Relaxed structures: Fm-3m KCl(110) on I-42d CuGaS2(110)

3 cells of KCl(110) on 2 of CuGaS2(110), with [1-1-2] along [1-10]; the film is strained by −1.8% and −3.2% in the plane and +2.1% along its normal. The learned potential PET-MAD placed the film on the substrate, for up to three pairs of terminations. DFT then relaxed up to 6 Å on each side of the interface, with the rest of the substrate held and the rest of the film rigid, and the same atoms of each slab alone.

The interface (27 Cl, 24 Cu, 24 Ga, 27 K and 48 S atoms), relaxed in r2SCAN+rVV10:
150
Lattice="4.3727 6.0972 0 -8.5019 6.0972 0 0 0 56" pbc="T T F"
S -3.189 2.337 7.165
S -5.254 8.434 7.165
S -7.486 5.406 7.49
S -1.048 5.406 7.49
Cu -1.369 3.237 8.019
Ga -5.573 6.471 8.01
Ga 0.864 6.471 8.01
Cu -3.434 9.334 8.019
Cu -6.149 8.968 9.187
Cu 0.289 8.968 9.187
S 0.088 2.283 9.398
S -4.242 5.25 9.365
S 2.195 5.25 9.365
Ga -2.126 6.092 9.362
Ga 4.312 6.092 9.362
S -1.976 8.38 9.398
S -3.174 2.287 11.231
Ga -1.013 3.061 11.241
S -7.455 5.346 11.248
S -1.018 5.346 11.248
Cu -5.294 6.093 11.227
Cu 1.143 6.093 11.227
S -5.239 8.384 11.231
Ga -3.078 9.158 11.241
Cu 0 0 13.117
S 0.029 2.285 13.119
Ga -4.251 3.049 13.117
Ga 2.186 3.049 13.117
S -4.22 5.337 13.116
S 2.218 5.337 13.116
Cu -2.065 6.097 13.117
S -2.035 8.382 13.119
S -3.187 2.288 14.995
Cu -1.032 3.049 14.993
S -1.003 5.334 14.991
Ga -5.283 6.097 14.993
Ga 1.154 6.097 14.993
S -5.252 8.385 14.995
Cu -3.097 9.146 14.993
S -3.067 11.431 14.991
Ga 0 0 16.869
S 0.031 2.288 16.867
Cu -4.251 3.049 16.869
Cu 2.186 3.049 16.869
S -4.221 5.334 16.871
S 2.216 5.334 16.871
Ga -2.065 6.097 16.869
S -2.033 8.385 16.867
Ga -1.032 3.049 18.745
S -7.438 5.337 18.746
S -1.001 5.337 18.746
Cu -5.283 6.097 18.745
Cu 1.154 6.097 18.745
S -5.254 8.382 18.743
S 1.183 8.382 18.743
Ga -3.097 9.146 18.745
Cu 0 0 20.62
S 0.029 2.285 20.622
Ga -4.251 3.049 20.62
Ga 2.186 3.049 20.62
S -4.22 5.337 20.619
S 2.218 5.337 20.619
Cu -2.065 6.097 20.62
S -2.035 8.382 20.622
S -3.187 2.288 22.498
Cu -1.032 3.049 22.496
S -1.003 5.334 22.494
Ga -5.283 6.097 22.496
Ga 1.154 6.097 22.496
S -5.252 8.385 22.498
Cu -3.097 9.146 22.496
S -3.067 11.431 22.494
Ga 0.003 0.008 24.358
S 0.022 2.295 24.375
S -4.214 5.328 24.376
S 2.227 5.32 24.369
Ga -2.065 6.106 24.352
S -2.053 8.39 24.365
Cu -6.311 9.125 24.407
Cu 0.102 9.139 24.376
Ga -1.084 3.044 26.244
S -7.366 5.327 26.21
S -0.967 5.337 26.215
Cu -5.167 6.062 26.326
Cu 1.217 6.091 26.271
S -5.269 8.348 26.308
S 1.14 8.374 26.273
Ga -3.106 9.127 26.267
Cu -2.502 6.233 27.545
Cu 4.012 6.265 27.542
Ga 2.023 3.138 28.039
Ga -4.331 3.124 28.09
S -0.096 2.309 28.157
S 2.145 5.338 28.197
S -2.088 8.376 28.159
S -4.357 5.336 28.326
Cl -3.324 2.464 30.165
K -6.923 5.405 30.242
Cl -6.041 8.52 30.295
K -2.737 5.946 30.846
K 1.563 5.595 31.009
Cl -2.566 8.82 31.451
K -0.502 2.554 32.962
Cl 3.754 5.693 33.047
Cl -0.55 5.558 33.117
Cl -4.816 5.656 33.096
K -4.793 8.693 33.205
K -0.352 8.714 33.18
Cl -2.589 2.573 35.326
Cl 1.528 2.585 35.332
K -6.952 5.607 35.286
K -2.683 5.643 35.341
K 1.642 5.628 35.368
Cl -2.591 8.672 35.445
K -0.544 2.575 37.61
Cl -4.795 5.624 37.61
Cl -0.503 5.624 37.61
Cl 3.788 5.624 37.61
K -4.754 8.673 37.61
K -0.463 8.673 37.61
Cl -2.689 2.575 39.863
Cl 1.602 2.575 39.863
K -6.94 5.624 39.863
K -2.649 5.624 39.863
K 1.643 5.624 39.863
Cl -2.608 8.673 39.863
K -0.544 2.575 42.117
Cl -4.795 5.624 42.117
Cl -0.503 5.624 42.117
Cl 3.788 5.624 42.117
K -4.754 8.673 42.117
K -0.463 8.673 42.117
Cl -2.689 2.575 44.37
Cl 1.602 2.575 44.37
K -6.94 5.624 44.37
K -2.649 5.624 44.37
K 1.643 5.624 44.37
Cl -2.608 8.673 44.37
Cl -4.793 5.631 46.64
Cl -0.502 5.631 46.64
Cl 3.79 5.631 46.64
K -0.544 2.581 46.651
K -4.755 8.678 46.651
K -0.463 8.678 46.651
Cl -2.691 2.578 48.843
Cl 1.601 2.578 48.843
K -6.943 5.625 48.793
K -2.651 5.625 48.793
K 1.64 5.625 48.793
Cl -2.61 8.675 48.843

The strained slab of Fm-3m KCl(110) alone (27 Cl and 27 K atoms), relaxed in r2SCAN+rVV10:
54
Lattice="4.3727 6.0972 0 -8.5019 6.0972 0 0 0 32" pbc="T T F"
Cl -2.685 2.569 7.023
Cl 1.611 2.574 7.02
Cl -2.596 8.662 7.027
K -6.95 5.619 7.087
K -2.663 5.612 7.095
K 1.625 5.624 7.084
K -0.532 2.573 9.204
Cl -4.808 5.621 9.248
Cl -0.513 5.62 9.249
Cl 3.779 5.623 9.243
K -4.751 8.672 9.216
K -0.448 8.667 9.216
Cl -2.687 2.573 11.494
Cl 1.603 2.571 11.494
K -6.949 5.62 11.514
K -2.655 5.62 11.514
K 1.638 5.62 11.514
Cl -2.607 8.669 11.493
K -0.546 2.572 13.747
Cl -4.797 5.621 13.747
Cl -0.506 5.621 13.747
Cl 3.786 5.621 13.747
K -4.757 8.67 13.747
K -0.465 8.67 13.747
Cl -2.692 2.572 16
Cl 1.599 2.572 16
K -6.943 5.621 16
K -2.651 5.621 16
K 1.64 5.621 16
Cl -2.611 8.67 16
K -0.546 2.572 18.254
Cl -4.797 5.621 18.254
Cl -0.506 5.621 18.254
Cl 3.786 5.621 18.254
K -4.757 8.67 18.254
K -0.465 8.67 18.254
Cl -2.692 2.572 20.507
Cl 1.599 2.572 20.507
K -6.943 5.621 20.507
K -2.651 5.621 20.507
K 1.64 5.621 20.507
Cl -2.611 8.67 20.507
K -0.547 2.578 22.788
Cl -4.796 5.628 22.777
Cl -0.504 5.628 22.777
Cl 3.787 5.628 22.777
K -4.758 8.675 22.788
K -0.466 8.675 22.788
K -6.945 5.622 24.93
K -2.654 5.622 24.93
K 1.638 5.622 24.93
Cl -2.694 2.575 24.98
Cl 1.598 2.575 24.98
Cl -2.612 8.673 24.98
